Relaxed structures from a DFT study of an N dangling bond (backed by two Si and one Ga) near the interface of Si3N4 on the polar faces of GaN

They can include metastable forms and reference structures, such as a clean host or a free molecule. Learned potentials proposed many of the starting structures, and made any amorphous part.

A reaction's end (Ga75H20N146Si50, net moment 1 μB), relaxed in r2SCAN:
291
Lattice="11.4786 0 0 -0.4415 11.4701 0 -0.2932 -0.2245 23.9293" pbc="T T T"
H 7.24 10.292 0.021
N 10.16 1.234 0.441
N 0.033 6.63 0.545
N 9.183 4.407 0.686
N 1.684 0.432 0.835
N 6.992 1.966 0.793
N 3.838 2.715 0.839
N 0.763 3.568 0.835
N 6.131 4.981 0.767
N 2.166 8.856 0.83
N 10.537 9.634 0.781
N 4.301 11.092 0.779
N 3.057 5.776 0.862
N 8.302 7.355 0.927
N 5.263 8.078 0.893
N 7.415 10.402 1.009
Ga 8.736 2.499 1.251
Ga 10.133 7.839 1.349
Ga 9.23 10.972 1.313
Ga 6.528 0.273 1.446
Ga 0.402 1.679 1.357
Ga 5.691 3.17 1.41
Ga 10.95 4.874 1.421
Ga 4.75 6.261 1.417
Ga 1.784 7.028 1.367
Ga 0.84 10.182 1.384
Ga 3.37 0.902 1.454
Ga 2.583 4.087 1.466
Ga 7.845 5.56 1.463
Ga 3.916 9.338 1.49
Ga 6.997 8.613 1.56
N 0.353 1.737 3.334
N 8.793 2.501 3.267
N 10.964 4.828 3.34
N 10.103 7.841 3.31
N 9.216 10.933 3.293
N 6.53 0.193 3.398
N 3.471 0.943 3.402
N 5.651 3.256 3.368
N 2.568 3.998 3.407
N 7.872 5.545 3.382
N 4.812 6.312 3.385
N 1.69 7.084 3.351
N 3.907 9.359 3.409
N 0.812 10.118 3.358
N 6.999 8.608 3.463
Ga 1.678 0.445 3.986
Ga 10.088 1.232 3.988
Ga 7.009 1.991 3.961
Ga 3.898 2.729 4.028
Ga 0.801 3.505 3.998
Ga 9.207 4.263 3.984
Ga 6.098 5.024 4.022
Ga 3.022 5.801 3.987
Ga -0.055 6.597 4.017
Ga 8.348 7.33 4.019
Ga 2.119 8.856 4.019
Ga 10.527 9.642 3.972
Ga 7.452 10.423 4.006
Ga 5.226 8.078 4.059
Ga 4.341 11.152 4.055
N 7.002 1.979 5.929
N 9.21 4.267 5.934
N 10.521 9.638 5.931
N 1.682 0.448 5.957
N 10.086 1.215 5.95
N 3.897 2.733 5.977
N 0.805 3.503 5.952
N 6.109 5.023 5.962
N 3.018 5.794 5.951
N -0.07 6.574 5.963
N 8.337 7.335 5.959
N 5.222 8.084 5.993
N 2.126 8.864 5.967
N 7.448 10.406 5.957
N 4.339 11.149 5.997
Ga 6.554 0.201 6.602
Ga 3.442 0.955 6.621
Ga 0.372 1.723 6.618
Ga 8.757 2.483 6.587
Ga 5.668 3.234 6.595
Ga 2.573 4.011 6.604
Ga 10.974 4.779 6.591
Ga 7.877 5.543 6.568
Ga 4.781 6.288 6.606
Ga 1.709 7.075 6.595
Ga 10.097 7.868 6.601
Ga 6.999 8.617 6.579
Ga 3.89 9.362 6.613
Ga 0.802 10.139 6.613
Ga 9.21 10.903 6.608
N 8.752 2.486 8.537
N 5.659 3.223 8.542
N 10.986 4.779 8.543
N 7.869 5.551 8.505
N 1.714 7.071 8.539
N 10.101 7.89 8.55
N 6.989 8.616 8.523
N 6.541 0.186 8.561
N 3.439 0.95 8.573
N 0.379 1.718 8.586
N 2.575 4.001 8.565
N 4.784 6.271 8.555
N 3.887 9.342 8.552
N 0.808 10.128 8.579
N 9.207 10.898 8.567
Ga 9.197 4.289 9.129
Ga -0.061 6.588 9.138
Ga 8.326 7.34 9.122
Ga 5.228 8.067 9.143
Ga 10.079 1.216 9.194
Ga 6.985 1.973 9.198
Ga 3.899 2.728 9.228
Ga 0.825 3.499 9.237
Ga 6.121 4.993 9.176
Ga 3.01 5.782 9.202
Ga 2.127 8.846 9.218
Ga 7.436 10.389 9.191
Ga 4.313 11.128 9.18
Ga 1.694 0.425 9.264
Ga 10.537 9.667 9.279
N 8.336 7.361 11.036
N 10.058 1.23 11.132
N 9.193 4.331 11.051
N 6.134 4.954 11.127
N -0.064 6.621 11.058
N 5.237 8.024 11.081
N 4.274 11.076 11.114
N 1.687 0.4 11.223
N 6.993 1.956 11.155
N 3.902 2.723 11.181
N 0.824 3.513 11.242
N 3.003 5.778 11.162
N 2.139 8.813 11.178
N 7.42 10.383 11.16
N 10.54 9.725 11.309
Ga 6.47 0.158 11.716
Ga 8.77 2.553 11.702
Ga 10.951 4.854 11.655
Ga 7.861 5.606 11.721
Ga 4.803 6.225 11.714
Ga 10.082 7.883 11.726
Ga 6.991 8.575 11.699
Ga 3.927 9.269 11.743
Ga 0.346 1.687 11.845
Ga 1.669 7.035 11.812
Ga 3.452 0.925 11.873
Ga 5.68 3.184 11.875
Ga 2.618 4.009 11.876
Ga 9.119 10.991 11.87
Ga 0.913 10.09 11.99
H 3.481 0.978 13.429
H 0.244 1.517 13.389
N 9.016 2.938 13.541
N 6.134 0.093 13.552
N 10.779 5.203 13.584
N 8.078 5.775 13.635
N 4.997 6.071 13.621
N 9.999 7.82 13.627
N 6.974 8.263 13.588
N 1.419 7.076 13.748
N 4.055 8.662 13.741
N 2.992 4.281 13.837
N 9.044 -0.01 13.928
N 5.482 3.074 13.859
H -0.032 4.535 13.996
N 1.54 9.772 13.959
Si 9.132 4.559 14.082
Si 8.4 7.413 14.146
H 4.259 9.598 14.128
Si 5.492 7.593 14.197
Si -0.226 6.827 14.262
Si 4.705 4.564 14.384
H 0.472 2.684 14.455
Si 2.383 8.316 14.484
H 9.335 10.957 14.481
Si 5.728 1.472 14.568
Si 6.972 11.205 14.62
Si 8.882 1.72 14.708
N 0.554 3.431 15.152
Si 0.898 10.587 15.248
N 7.329 1.387 15.327
Si 2.149 3.955 15.332
N 1.542 0.797 15.497
N 10.677 10.652 15.681
N 9.203 4.325 15.751
N 4.696 0.537 15.884
N 10.134 1.844 15.916
N 3.321 2.794 15.863
N 5.697 7.651 15.906
N 8.469 7.866 15.852
N 6.584 10.182 15.91
N -0.385 6.797 16.016
N 4.755 4.828 16.111
Si 3.049 1.19 16.242
Si 10.616 3.473 16.179
N 2.81 8.039 16.174
Si -0.076 0.808 16.285
H 9.021 5.112 16.359
N 1.969 5.299 16.416
Si 7.039 8.601 16.433
Si 9.802 7.591 16.897
Si 4.384 7.948 16.901
N 1.289 10.022 16.893
Si 5.273 10.901 16.891
Si 4.558 3.352 16.999
H 6.449 2.091 17.085
Si 3.482 5.412 17.209
Si 0.499 5.777 17.165
Si -0.36 10.2 17.3
N 4.246 9.607 17.505
N 11.087 4.225 17.615
Si 2.516 9.176 17.602
N 5.709 2.376 17.735
H 6.817 6.045 17.836
N 2.62 1.368 17.902
N 10.301 8.921 17.941
N -0.123 0.319 18.009
N 9.402 6.44 18.092
N 4.087 6.715 18.107
N 7.086 8.776 18.147
N 6.86 0.129 18.168
N 3.499 4.011 18.198
H 2.07 0.619 18.299
H 8.762 2.142 18.629
N 0.606 6.763 18.598
Si 7.93 5.993 18.796
Si 2.677 2.732 18.933
Si 7.375 10.368 18.875
N 9.656 2.211 19.111
Si 10.07 3.893 19.053
Si 5.925 1.274 19.157
N 8.362 4.429 19.34
N 2.119 8.856 19.336
Si 10.372 0.69 19.416
Si 10.568 6.521 19.38
N 8.984 10.68 19.499
Si 10.113 9.303 19.645
Si 6.509 8.134 19.716
Si 4.288 6.287 19.833
Si 1.612 7.277 19.949
N 4.984 -0.061 19.953
N 1.303 3.032 19.959
N 3.819 2.305 20.118
N 10.935 4.984 20.078
N 5.433 4.905 20.169
N 7.502 6.867 20.246
N 2.573 5.868 20.271
N 9.901 7.779 20.324
N 4.902 7.933 20.277
N 6.647 9.762 20.316
N 6.407 2.475 20.376
Si 7.123 4.039 20.441
N 2.149 0.327 20.496
Si 1.131 4.657 20.614
N -0.021 9.893 20.596
Si 1.724 10.071 20.58
Si 3.781 0.745 20.795
Si 4.901 3.371 20.759
Si 4.787 9.743 20.805
N 10.994 0.941 21.133
Si 1.135 1.602 21.051
H -0.381 10.706 21.113
Si 8.695 7.377 21.474
H 0.169 8.238 21.528
N 0.709 7.373 21.567
N 3.14 9.883 21.676
Si 7.263 10.101 21.917
N 8.367 0.291 22.145
N 7.366 4.307 22.178
N 0.779 4.832 22.322
N 8.205 8.751 22.323
N 4.518 3.64 22.416
N 9.549 6.03 22.364
N 5.533 10.154 22.404
H 7.568 0.829 22.503
N 4.08 0.943 22.472
Si 9.807 1.262 22.5
N 1.678 2.304 22.534
N 10.124 3.038 22.519
H 5.497 6.123 22.569
Si -0.159 6.24 22.653
Si 8.971 4.4 22.841
Si 5.788 4.725 22.948
Si 3.43 2.408 23.048
Si 0.384 3.355 23.043
Si 4.052 10.831 22.96
H 1.93 8.628 23.737
H 10.172 9.393 23.689
H 7.954 7.282 23.846
H 5.009 7.906 23.803

A reaction's end (Ga75H22N146Si50, net moment 1 μB), relaxed in HSE06:
293
Lattice="11.4786 0 0 -0.4415 11.4701 0 -0.2932 -0.2245 23.9293" pbc="T T T"
H 7.247 10.286 0.023
N 10.163 1.234 0.443
N 0.032 6.631 0.542
N 9.185 4.408 0.683
N 6.995 1.965 0.813
N 3.841 2.716 0.837
N 0.764 3.568 0.833
N 6.134 4.981 0.764
N 2.168 8.857 0.837
N 10.539 9.635 0.79
N 4.304 11.089 0.775
N 1.687 0.432 0.856
N 3.058 5.776 0.882
N 8.306 7.357 0.931
N 5.267 8.078 0.901
N 7.418 10.4 1.009
Ga 8.74 2.5 1.252
Ga 9.231 10.971 1.317
Ga 6.532 0.269 1.448
Ga 0.405 1.681 1.359
Ga 5.693 3.172 1.409
Ga 10.952 4.875 1.416
Ga 4.754 6.261 1.42
Ga 1.783 7.029 1.369
Ga 10.135 7.84 1.354
Ga 0.842 10.182 1.393
Ga 3.377 0.902 1.452
Ga 2.584 4.084 1.467
Ga 7.847 5.561 1.46
Ga 3.919 9.338 1.493
Ga 7 8.613 1.566
N 0.355 1.739 3.336
N 8.798 2.502 3.269
N 10.967 4.829 3.337
N 10.106 7.841 3.314
N 9.219 10.934 3.296
N 6.534 0.191 3.4
N 3.477 0.943 3.403
N 5.654 3.257 3.369
N 2.57 3.996 3.408
N 7.875 5.545 3.38
N 4.816 6.312 3.388
N 1.692 7.084 3.354
N 3.911 9.359 3.412
N 0.815 10.118 3.364
N 7.003 8.607 3.468
Ga 1.683 0.447 3.982
Ga 10.091 1.233 3.989
Ga 7.013 1.991 3.956
Ga 3.902 2.729 4.028
Ga 0.803 3.506 3.997
Ga 9.211 4.263 3.982
Ga 6.103 5.024 4.022
Ga 3.025 5.801 3.983
Ga -0.052 6.596 4.018
Ga 8.351 7.329 4.021
Ga 2.123 8.856 4.021
Ga 10.529 9.642 3.976
Ga 7.456 10.423 4.009
Ga 5.229 8.078 4.061
Ga 4.346 11.152 4.056
N 7.007 1.978 5.928
N 9.213 4.267 5.933
N 3.023 5.794 5.949
N 10.525 9.638 5.933
N 1.687 0.447 5.955
N 10.09 1.214 5.951
N 3.902 2.732 5.977
N 0.809 3.503 5.952
N 6.114 5.023 5.962
N -0.066 6.574 5.963
N 8.341 7.334 5.961
N 5.226 8.084 5.995
N 2.132 8.864 5.969
N 7.452 10.405 5.96
N 4.344 11.149 5.998
Ga 6.56 0.201 6.602
Ga 3.447 0.954 6.618
Ga 0.377 1.722 6.613
Ga 8.761 2.483 6.585
Ga 5.674 3.233 6.592
Ga 2.579 4.012 6.6
Ga 10.978 4.78 6.588
Ga 7.881 5.542 6.569
Ga 4.785 6.287 6.605
Ga 1.714 7.074 6.593
Ga 10.101 7.868 6.601
Ga 7.003 8.616 6.581
Ga 3.895 9.361 6.613
Ga 0.807 10.139 6.612
Ga 9.213 10.902 6.609
N 8.757 2.486 8.536
N 5.666 3.223 8.54
N 10.991 4.78 8.54
N 7.874 5.551 8.505
N 1.72 7.072 8.537
N 10.105 7.89 8.549
N 6.994 8.616 8.525
N 6.548 0.186 8.562
N 3.446 0.948 8.571
N 0.383 1.715 8.581
N 2.582 4.002 8.562
N 4.79 6.271 8.554
N 3.893 9.341 8.553
N 0.812 10.127 8.578
N 9.211 10.896 8.569
Ga 9.202 4.288 9.127
Ga -0.055 6.59 9.133
Ga 8.331 7.34 9.122
Ga 5.234 8.065 9.145
Ga 10.083 1.216 9.19
Ga 6.99 1.973 9.198
Ga 3.906 2.726 9.22
Ga 0.83 3.497 9.223
Ga 6.126 4.993 9.176
Ga 3.016 5.784 9.197
Ga 2.133 8.846 9.216
Ga 7.44 10.388 9.193
Ga 4.321 11.127 9.179
Ga 1.7 0.424 9.259
Ga 10.542 9.666 9.279
N 9.202 4.33 11.049
N 8.341 7.36 11.037
N 10.063 1.229 11.128
N 6.14 4.953 11.127
N -0.057 6.625 11.052
N 5.243 8.021 11.084
N 4.284 11.072 11.114
N 1.694 0.397 11.217
N 6.998 1.957 11.155
N 3.91 2.721 11.173
N 0.831 3.511 11.225
N 3.009 5.78 11.16
N 2.145 8.814 11.177
N 7.424 10.381 11.164
N 10.545 9.724 11.31
Ga 10.964 4.856 11.638
Ga 6.477 0.16 11.72
Ga 8.776 2.552 11.699
Ga 7.869 5.604 11.72
Ga 4.811 6.223 11.717
Ga 10.086 7.881 11.727
Ga 6.997 8.571 11.704
Ga 3.932 9.265 11.742
Ga 0.353 1.686 11.831
Ga 2.622 4.006 11.84
Ga 1.673 7.038 11.811
Ga 3.46 0.922 11.863
Ga 5.684 3.186 11.878
Ga 9.124 10.991 11.866
Ga 0.919 10.089 11.989
H 3.495 0.977 13.425
H 0.26 1.515 13.381
N 9.029 2.938 13.536
N 6.142 0.108 13.557
N 10.814 5.2 13.565
N 8.1 5.765 13.631
N 4.996 6.066 13.626
N 10.003 7.81 13.627
N 6.978 8.247 13.591
N 1.425 7.08 13.748
N 4.059 8.659 13.742
N 2.991 4.281 13.826
N 9.046 -0.001 13.937
N 5.471 3.078 13.863
H -0.009 4.531 13.988
N 1.542 9.772 13.96
Si 9.176 4.561 14.056
Si 8.406 7.402 14.148
H 4.265 9.591 14.131
Si 5.494 7.587 14.199
Si -0.217 6.826 14.26
Si 4.705 4.565 14.39
H 0.508 2.655 14.464
Si 2.386 8.319 14.484
H 9.334 10.967 14.489
Si 5.724 1.477 14.576
Si 6.974 11.222 14.629
Si 8.892 1.727 14.71
N 0.582 3.415 15.143
N 7.334 1.399 15.331
Si 2.161 3.955 15.346
Si 0.902 10.581 15.253
N 1.543 0.789 15.502
N 9.304 4.355 15.715
N 10.682 10.649 15.685
N 3.327 2.784 15.839
N 4.696 0.535 15.881
N 10.149 1.846 15.914
N 5.699 7.649 15.909
N 8.469 7.864 15.854
N 6.585 10.188 15.911
N -0.388 6.801 16.014
N 4.694 4.832 16.113
Si 3.048 1.188 16.245
Si 10.659 3.465 16.172
N 2.812 8.039 16.175
Si -0.07 0.801 16.288
H 9.111 5.129 16.331
N 1.95 5.302 16.413
Si 7.039 8.605 16.43
H 7.354 4.014 16.554
H 6.811 4.515 16.602
Si 9.802 7.593 16.898
Si 4.386 7.948 16.9
N 1.291 10.02 16.896
Si 5.272 10.903 16.891
Si 4.514 3.347 17.005
H 6.387 2.069 17.098
Si 3.451 5.42 17.219
Si 0.481 5.778 17.166
Si -0.357 10.198 17.304
N 4.246 9.605 17.5
N -0.383 4.222 17.619
Si 2.519 9.171 17.599
N 5.641 2.343 17.742
N 2.605 1.379 17.898
H 6.795 6.121 17.895
N 10.3 8.919 17.94
N -0.124 0.315 18.01
N 9.404 6.438 18.093
N 4.073 6.72 18.109
N 7.086 8.784 18.148
N 6.843 0.134 18.171
N 3.471 4.019 18.205
H 2.067 0.626 18.299
N 0.603 6.766 18.595
H 8.749 2.15 18.681
Si 7.935 6.011 18.815
Si 2.669 2.731 18.943
Si 7.367 10.376 18.873
Si 10.071 3.902 19.049
N 9.664 2.22 19.114
Si 5.895 1.274 19.16
N 8.36 4.439 19.343
N 2.121 8.854 19.334
Si 10.375 0.693 19.418
Si 10.569 6.527 19.383
N 8.98 10.686 19.493
Si 10.108 9.309 19.639
Si 6.511 8.138 19.715
Si 4.284 6.29 19.831
Si 1.608 7.277 19.943
N 4.979 -0.066 19.957
N 1.3 3.035 19.97
N 3.817 2.298 20.12
N 10.936 4.99 20.078
N 5.428 4.909 20.174
N 2.569 5.872 20.271
N 7.505 6.876 20.263
N 9.898 7.787 20.324
N 4.904 7.937 20.272
N 6.646 9.766 20.314
N 6.4 2.485 20.364
Si 7.114 4.049 20.438
N 2.143 0.328 20.494
Si 1.129 4.665 20.614
N -0.021 9.897 20.584
Si 1.724 10.072 20.571
Si 3.775 0.736 20.801
Si 4.898 3.369 20.756
Si 4.787 9.746 20.803
N 10.995 0.94 21.138
Si 1.134 1.606 21.054
H -0.378 10.709 21.101
Si 8.696 7.387 21.479
H 0.154 8.229 21.504
N 0.698 7.369 21.552
N 3.142 9.894 21.667
Si 7.266 10.105 21.914
N 8.371 0.291 22.149
N 7.366 4.306 22.175
N 0.776 4.834 22.322
N 8.207 8.759 22.327
N 4.52 3.635 22.414
N 9.547 6.034 22.364
N 5.534 10.154 22.399
H 7.57 0.833 22.488
N 4.075 0.941 22.475
Si 9.81 1.262 22.505
N 1.679 2.306 22.537
N 10.125 3.037 22.524
H 5.491 6.116 22.566
Si -0.165 6.238 22.647
Si 8.972 4.401 22.839
Si 5.789 4.72 22.943
Si 3.429 2.408 23.046
Si 0.382 3.356 23.042
Si 4.055 10.831 22.955
H 1.93 8.632 23.746
H 10.174 9.394 23.701
H 5.015 7.905 23.812
H 7.961 7.287 23.852

A reaction's end (Ga75H22N146Si50, net moment 1 μB), relaxed in HSE06:
293
Lattice="11.4786 0 0 -0.4415 11.4701 0 -0.2932 -0.2245 23.9293" pbc="T T T"
H 7.247 10.299 0.023
N 10.162 1.231 0.445
N 0.03 6.629 0.538
N 9.184 4.405 0.683
N 6.995 1.965 0.816
N 3.84 2.714 0.836
N 0.763 3.566 0.833
N 6.133 4.981 0.76
N 2.167 8.857 0.837
N 10.539 9.636 0.79
N 4.305 11.087 0.776
N 1.687 0.432 0.86
N 3.057 5.777 0.883
N 8.307 7.357 0.928
N 5.267 8.078 0.899
N 7.419 10.402 1.011
Ga 8.74 2.499 1.252
Ga 9.232 10.972 1.319
Ga 6.531 0.27 1.449
Ga 0.404 1.681 1.36
Ga 5.692 3.173 1.408
Ga 10.952 4.875 1.413
Ga 4.754 6.261 1.416
Ga 1.781 7.03 1.366
Ga 10.136 7.84 1.351
Ga 0.841 10.182 1.394
Ga 3.377 0.901 1.453
Ga 2.583 4.083 1.465
Ga 7.847 5.561 1.456
Ga 3.918 9.338 1.494
Ga 7.001 8.614 1.563
N 0.355 1.743 3.338
N 8.799 2.505 3.27
N 10.968 4.833 3.335
N 10.107 7.846 3.313
N 9.221 10.938 3.299
N 6.534 0.194 3.402
N 3.477 0.947 3.404
N 5.655 3.261 3.369
N 2.57 4 3.408
N 7.876 5.549 3.377
N 4.817 6.316 3.386
N 1.692 7.09 3.352
N 3.911 9.364 3.413
N 0.815 10.122 3.366
N 7.004 8.612 3.466
Ga 1.683 0.452 3.984
Ga 10.092 1.237 3.992
Ga 7.014 1.996 3.955
Ga 3.902 2.734 4.027
Ga 0.803 3.51 3.997
Ga 9.212 4.268 3.98
Ga 6.104 5.029 4.02
Ga 3.025 5.806 3.978
Ga -0.051 6.601 4.016
Ga 8.352 7.333 4.017
Ga 2.123 8.861 4.022
Ga 10.531 9.646 3.978
Ga 7.457 10.427 4.009
Ga 5.23 8.083 4.058
Ga 4.345 11.157 4.057
N 7.009 1.986 5.929
N 9.216 4.274 5.932
N 3.023 5.804 5.945
N 10.529 9.646 5.937
N 1.689 0.457 5.959
N 10.094 1.222 5.956
N 3.903 2.742 5.977
N 0.81 3.51 5.953
N 6.117 5.032 5.962
N -0.065 6.582 5.962
N 8.344 7.343 5.958
N 5.228 8.095 5.992
N 2.131 8.874 5.97
N 7.455 10.413 5.96
N 4.344 11.158 6
Ga 6.561 0.208 6.598
Ga 3.447 0.964 6.62
Ga 0.381 1.731 6.621
Ga 8.764 2.492 6.584
Ga 5.675 3.242 6.59
Ga 2.578 4.023 6.597
Ga 10.98 4.788 6.59
Ga 7.886 5.552 6.564
Ga 4.785 6.298 6.598
Ga 1.714 7.084 6.592
Ga 10.104 7.877 6.601
Ga 7.005 8.624 6.577
Ga 3.896 9.37 6.612
Ga 0.81 10.15 6.618
Ga 9.217 10.911 6.61
N 8.76 2.496 8.537
N 5.669 3.236 8.542
N 10.993 4.79 8.542
N 7.882 5.564 8.501
N 4.79 6.287 8.546
N 1.719 7.087 8.534
N 6.998 8.626 8.521
N 6.55 0.194 8.56
N 3.448 0.965 8.575
N 0.39 1.727 8.594
N 2.579 4.018 8.555
N 10.11 7.903 8.55
N 3.894 9.355 8.551
N 0.817 10.146 8.589
N 9.216 10.908 8.571
Ga 9.207 4.299 9.128
Ga -0.052 6.6 9.137
Ga 8.336 7.353 9.121
Ga 5.236 8.08 9.14
Ga 10.088 1.227 9.193
Ga 6.995 1.978 9.187
Ga 3.899 2.749 9.213
Ga 0.836 3.513 9.236
Ga 6.13 5.015 9.156
Ga 3.015 5.799 9.198
Ga 2.135 8.858 9.22
Ga 7.444 10.396 9.188
Ga 4.321 11.14 9.176
Ga 1.708 0.44 9.278
Ga 10.547 9.678 9.283
N 8.346 7.375 11.036
N 10.064 1.242 11.133
N 9.202 4.338 11.053
N 6.144 4.981 11.107
N 3.007 5.802 11.144
N -0.057 6.634 11.056
N 5.248 8.043 11.077
N 4.282 11.088 11.112
N 6.995 1.96 11.156
N 3.899 2.755 11.168
N 0.832 3.526 11.232
N 2.147 8.831 11.178
N 7.431 10.392 11.159
N 1.719 0.424 11.258
N 10.555 9.74 11.316
Ga 10.966 4.866 11.647
Ga 6.478 0.156 11.717
Ga 8.776 2.562 11.699
Ga 7.874 5.62 11.714
Ga 4.8 6.247 11.705
Ga 10.092 7.894 11.732
Ga 7 8.583 11.705
Ga 3.933 9.277 11.747
Ga 0.355 1.71 11.842
Ga 5.668 3.215 11.774
Ga 1.676 7.051 11.816
Ga 3.492 0.96 11.857
Ga 2.607 4.05 11.918
Ga 9.13 10.999 11.861
Ga 0.931 10.103 12.005
H 3.744 1.109 13.442
H 0.215 1.516 13.386
N 6.109 0.007 13.551
N 8.95 2.948 13.553
N 10.808 5.195 13.58
N 8.092 5.767 13.629
N 5.019 6.089 13.601
N 9.995 7.81 13.629
N 6.983 8.268 13.595
N 1.4 7.129 13.739
N 4.059 8.67 13.742
N 2.948 4.274 13.796
N 9.028 -0.005 13.938
N 5.574 3.124 13.872
H -0.006 4.531 14.004
N 1.567 9.81 13.96
H 6.541 3.38 14.1
Si 9.169 4.57 14.07
H 4.266 9.603 14.125
Si 8.401 7.408 14.15
Si 5.495 7.598 14.194
Si -0.218 6.832 14.263
Si 4.549 4.64 14.356
H 0.467 2.643 14.461
Si 2.383 8.334 14.481
H 9.325 10.97 14.486
Si 5.609 1.332 14.585
Si 6.962 11.176 14.622
Si 8.844 1.71 14.713
N 0.567 3.388 15.153
N 7.264 1.369 15.285
Si 2.183 3.907 15.27
Si 0.899 10.591 15.256
N 1.526 0.797 15.512
N 9.248 4.341 15.736
N 10.676 10.642 15.68
N 3.37 2.736 15.846
N 4.66 0.459 15.901
N 10.108 1.834 15.908
N 5.693 7.641 15.905
N 8.467 7.851 15.857
N 6.589 10.169 15.926
N -0.392 6.784 16.013
N 4.676 4.835 16.086
Si 10.635 3.452 16.169
N 2.805 8.036 16.17
Si -0.095 0.798 16.283
Si 3.026 1.174 16.28
H 9.104 5.131 16.348
H 7.051 4.102 16.362
N 1.94 5.25 16.402
Si 7.036 8.582 16.437
Si 9.804 7.579 16.898
Si 4.377 7.922 16.899
N 1.289 10.019 16.895
Si 5.272 10.861 16.917
Si 4.529 3.34 16.983
H 6.393 2.034 17.073
Si 3.43 5.393 17.207
Si 0.487 5.747 17.155
Si -0.362 10.192 17.299
N 4.246 9.572 17.521
N 11.074 4.205 17.615
Si 2.513 9.157 17.598
N 5.664 2.333 17.724
N 2.589 1.352 17.925
H 6.806 6.056 17.85
N 10.301 8.909 17.937
N -0.142 0.308 18.004
N 9.401 6.425 18.088
N 4.057 6.695 18.102
N 6.841 0.114 18.175
N 3.493 4.001 18.204
N 7.084 8.764 18.151
H 2.038 0.613 18.333
N 0.602 6.743 18.587
H 8.743 2.137 18.675
Si 7.93 5.988 18.798
Si 2.676 2.723 18.94
Si 7.367 10.357 18.877
Si 10.064 3.885 19.049
N 9.653 2.204 19.119
Si 5.895 1.268 19.156
N 8.357 4.423 19.339
N 2.111 8.841 19.333
Si 10.367 0.68 19.42
Si 10.568 6.509 19.375
N 8.977 10.669 19.497
Si 10.108 9.293 19.637
Si 6.503 8.119 19.716
Si 4.276 6.271 19.822
Si 1.603 7.261 19.935
N 4.978 -0.078 19.956
N 1.305 3.025 19.969
N 3.822 2.283 20.118
N 10.932 4.973 20.075
N 5.427 4.897 20.176
N 7.5 6.855 20.249
N 2.564 5.856 20.27
N 9.896 7.77 20.317
N 4.897 7.919 20.268
N 6.641 9.747 20.316
N 6.4 2.474 20.363
Si 7.112 4.04 20.436
N 2.14 0.314 20.504
Si 1.127 4.653 20.611
N -0.025 9.885 20.584
Si 1.72 10.058 20.574
Si 3.774 0.723 20.801
Si 4.898 3.357 20.756
Si 4.784 9.733 20.801
N 10.992 0.93 21.138
Si 1.133 1.596 21.053
H -0.382 10.698 21.1
N 0.695 7.357 21.547
Si 8.692 7.367 21.469
H 0.15 8.217 21.497
N 3.141 9.882 21.668
Si 7.264 10.086 21.913
N 8.372 0.272 22.153
N 7.365 4.296 22.173
N 0.773 4.825 22.32
N 8.2 8.736 22.322
N 4.519 3.626 22.413
N 9.545 6.021 22.36
N 5.532 10.141 22.399
H 7.57 0.815 22.488
N 4.074 0.932 22.475
Si 9.809 1.252 22.505
N 1.677 2.297 22.538
N 10.123 3.027 22.524
H 5.489 6.111 22.559
Si -0.168 6.23 22.642
Si 8.97 4.391 22.837
Si 5.787 4.714 22.938
Si 3.428 2.4 23.045
Si 0.38 3.348 23.041
Si 4.055 10.822 22.955
H 1.929 8.635 23.746
H 10.176 9.396 23.701
H 7.963 7.292 23.849
H 5.014 7.908 23.812
